Relaxed crystal structures

Co14Ni (P42/mnm), relaxed in r2SCAN:
{"group": "P4_2/mnm", "cell": {"a": 8.528, "c": 4.484}, "sites": [["Co", "4f", 0.4017, 0.4017, 0], ["Co", "8i", 0.0664, 0.7359, 0], ["Co", "8i", 0.1341, 0.4632, 0], ["Co", "8j", 0.1811, 0.1811, 0.2513], ["Ni", "2a", 0, 0, 0]]}

NiRh14 (P42/mnm), relaxed in r2SCAN:
{"group": "P4_2/mnm", "cell": {"a": 9.269, "c": 4.927}, "sites": [["Rh", "4f", 0.4044, 0.4044, 0], ["Rh", "8i", 0.0673, 0.7391, 0], ["Rh", "8i", 0.1326, 0.4579, 0], ["Rh", "8j", 0.179, 0.179, 0.2502], ["Ni", "2a", 0, 0, 0]]}

NiIr14 (P42/mnm), relaxed in r2SCAN:
{"group": "P4_2/mnm", "cell": {"a": 9.298, "c": 5}, "sites": [["Ir", "4f", 0.405, 0.405, 0], ["Ir", "8i", 0.0662, 0.7342, 0], ["Ir", "8i", 0.1364, 0.4618, 0], ["Ir", "8j", 0.1775, 0.1775, 0.2509], ["Ni", "2a", 0, 0, 0]]}

Co14Pd (P42/mnm), relaxed in r2SCAN:
{"group": "P4_2/mnm", "cell": {"a": 8.645, "c": 4.532}, "sites": [["Co", "4f", 0.3962, 0.3962, 0], ["Co", "8i", 0.0664, 0.7276, 0], ["Co", "8i", 0.1345, 0.4636, 0], ["Co", "8j", 0.1868, 0.1868, 0.2515], ["Pd", "2a", 0, 0, 0]]}

Co14Cu (P42/mnm), relaxed in r2SCAN:
{"group": "P4_2/mnm", "cell": {"a": 8.539, "c": 4.503}, "sites": [["Co", "4f", 0.4017, 0.4017, 0], ["Co", "8i", 0.0666, 0.7339, 0], ["Co", "8i", 0.135, 0.4645, 0], ["Co", "8j", 0.1822, 0.1822, 0.2508], ["Cu", "2a", 0, 0, 0]]}

Co14Pt (P42/mnm), relaxed in r2SCAN:
{"group": "P4_2/mnm", "cell": {"a": 8.669, "c": 4.531}, "sites": [["Co", "4f", 0.3963, 0.3963, 0], ["Co", "8i", 0.0672, 0.7271, 0], ["Co", "8i", 0.1333, 0.4626, 0], ["Co", "8j", 0.1873, 0.1873, 0.2515], ["Pt", "2a", 0, 0, 0]]}

Co14Au (P42/mnm), relaxed in r2SCAN:
{"group": "P4_2/mnm", "cell": {"a": 8.716, "c": 4.543}, "sites": [["Co", "4f", 0.3926, 0.3926, 0], ["Co", "8i", 0.0668, 0.7247, 0], ["Co", "8i", 0.1337, 0.4642, 0], ["Co", "8j", 0.1889, 0.1889, 0.2512], ["Au", "2a", 0, 0, 0]]}

Co14Ni (P42/mnm), no spin, relaxed in r2SCAN:
{"group": "P4_2/mnm", "cell": {"a": 8.322, "c": 4.414}, "sites": [["Co", "4f", 0.4019, 0.4019, 0], ["Co", "8i", 0.0668, 0.7329, 0], ["Co", "8i", 0.1339, 0.462, 0], ["Co", "8j", 0.1829, 0.1829, 0.2507], ["Ni", "2a", 0, 0, 0]]}
